Relaxed structures: Mg5AgIn4

One point defect at a time was put into Mg5AgIn4: Ag vacancy; Mg-on-Ag antisite; In vacancy (site 2 of 2). The perfect cell has 40 atoms. Its lattice was held, and the atoms relaxed.

Mg5AgIn4 (P4/mmm), relaxed in PBEsol:
{"group": "P4/mmm", "cell": {"a": 3.269, "c": 20.181}, "sites": [["Ag", "1d", 0.5, 0.5, 0.5], ["In", "2h", 0.5, 0.5, 0.1056], ["In", "2h", 0.5, 0.5, 0.3146], ["Mg", "1a", 0, 0, 0], ["Mg", "2g", 0, 0, 0.2108], ["Mg", "2g", 0, 0, 0.4185]]}

A neutral Ag vacancy in Mg5AgIn4 (P4/mmm), 40-atom cell, relaxed in r2SCAN:
{"group": "I4/mmm", "cell": {"a": 6.564, "c": 40.529}, "sites": [["Ag", "2a", 0, 0, 0], ["Ag", "4c", 0, 0.5, 0], ["In", "4e", 0, 0, 0.0906], ["In", "4e", 0, 0, 0.1966], ["In", "4e", 0, 0, 0.3031], ["In", "4e", 0, 0, 0.4083], ["In", "8g", 0, 0.5, 0.0916], ["In", "8g", 0, 0.5, 0.1966], ["Mg", "8f", 0.25, 0.25, 0.25], ["Mg", "16m", 0.245, 0.245, 0.4605], ["Mg", "16m", 0.25, 0.25, 0.1435]]}

A neutral Ag vacancy in Mg5AgIn4 (P4/mmm), 40-atom cell, relaxed in PBEsol:
{"group": "I4/mmm", "cell": {"a": 6.538, "c": 40.362}, "sites": [["Ag", "2a", 0, 0, 0], ["Ag", "4c", 0, 0.5, 0], ["In", "4e", 0, 0, 0.0906], ["In", "4e", 0, 0, 0.1966], ["In", "4e", 0, 0, 0.303], ["In", "4e", 0, 0, 0.4081], ["In", "8g", 0, 0.5, 0.0916], ["In", "8g", 0, 0.5, 0.1967], ["Mg", "8f", 0.25, 0.25, 0.25], ["Mg", "16m", 0.2444, 0.2444, 0.4606], ["Mg", "16m", 0.2498, 0.2498, 0.1437]]}

A neutral Mg-on-Ag antisite in Mg5AgIn4 (P4/mmm), 40-atom cell, relaxed in r2SCAN:
{"group": "I4/mmm", "cell": {"a": 6.564, "c": 40.529}, "sites": [["Ag", "2a", 0, 0, 0], ["Ag", "4c", 0, 0.5, 0], ["In", "4e", 0, 0, 0.0949], ["In", "4e", 0, 0, 0.1974], ["In", "4e", 0, 0, 0.3021], ["In", "4e", 0, 0, 0.4082], ["In", "8g", 0, 0.5, 0.0938], ["In", "8g", 0, 0.5, 0.1976], ["Mg", "2b", 0, 0, 0.5], ["Mg", "8f", 0.25, 0.25, 0.25], ["Mg", "16m", 0.2422, 0.2422, 0.0425], ["Mg", "16m", 0.248, 0.248, 0.3548]]}

A neutral Mg-on-Ag antisite in Mg5AgIn4 (P4/mmm), 40-atom cell, relaxed in PBEsol:
{"group": "I4/mmm", "cell": {"a": 6.538, "c": 40.362}, "sites": [["Ag", "2a", 0, 0, 0], ["Ag", "4c", 0, 0.5, 0], ["In", "4e", 0, 0, 0.0952], ["In", "4e", 0, 0, 0.1975], ["In", "4e", 0, 0, 0.3019], ["In", "4e", 0, 0, 0.4081], ["In", "8g", 0, 0.5, 0.094], ["In", "8g", 0, 0.5, 0.1977], ["Mg", "2b", 0, 0, 0.5], ["Mg", "8f", 0.25, 0.25, 0.25], ["Mg", "16m", 0.2417, 0.2417, 0.0425], ["Mg", "16m", 0.2478, 0.2478, 0.3545]]}

A neutral In vacancy (site 2 of 2) in Mg5AgIn4 (P4/mmm), 40-atom cell, relaxed in r2SCAN:
{"group": "I4mm", "cell": {"a": 6.564, "c": 40.529}, "sites": [["Ag", "2a", 0, 0, 0.4981], ["Ag", "2a", 0, 0, 0.9942], ["Ag", "4b", 0, 0.5, 0.4965], ["In", "2a", 0, 0, 0.0919], ["In", "2a", 0, 0, 0.1984], ["In", "2a", 0, 0, 0.3062], ["In", "2a", 0, 0, 0.591], ["In", "2a", 0, 0, 0.698], ["In", "2a", 0, 0, 0.8069], ["In", "2a", 0, 0, 0.9087], ["In", "4b", 0, 0.5, 0.092], ["In", "4b", 0, 0.5, 0.1986], ["In", "4b", 0, 0.5, 0.3053], ["In", "4b", 0, 0.5, 0.4074], ["Mg", "8c", 0.2401, 0.2401, 0.4556], ["Mg", "8c", 0.245, 0.245, 0.3593], ["Mg", "8c", 0.247, 0.247, 0.0383], ["Mg", "8c", 0.2495, 0.2495, 0.7523], ["Mg", "8c", 0.2498, 0.2498, 0.6445]]}

A neutral In vacancy (site 2 of 2) in Mg5AgIn4 (P4/mmm), 40-atom cell, relaxed in PBEsol:
{"group": "I4mm", "cell": {"a": 6.538, "c": 40.362}, "sites": [["Ag", "2a", 0, 0, 0.4985], ["Ag", "2a", 0, 0, 0.9942], ["Ag", "4b", 0, 0.5, 0.4965], ["In", "2a", 0, 0, 0.092], ["In", "2a", 0, 0, 0.1985], ["In", "2a", 0, 0, 0.3057], ["In", "2a", 0, 0, 0.591], ["In", "2a", 0, 0, 0.698], ["In", "2a", 0, 0, 0.807], ["In", "2a", 0, 0, 0.9086], ["In", "4b", 0, 0.5, 0.092], ["In", "4b", 0, 0.5, 0.1986], ["In", "4b", 0, 0.5, 0.3053], ["In", "4b", 0, 0.5, 0.4074], ["Mg", "8c", 0.2401, 0.2401, 0.4557], ["Mg", "8c", 0.244, 0.244, 0.3593], ["Mg", "8c", 0.2467, 0.2467, 0.0382], ["Mg", "8c", 0.2492, 0.2492, 0.7522], ["Mg", "8c", 0.2498, 0.2498, 0.6446]]}
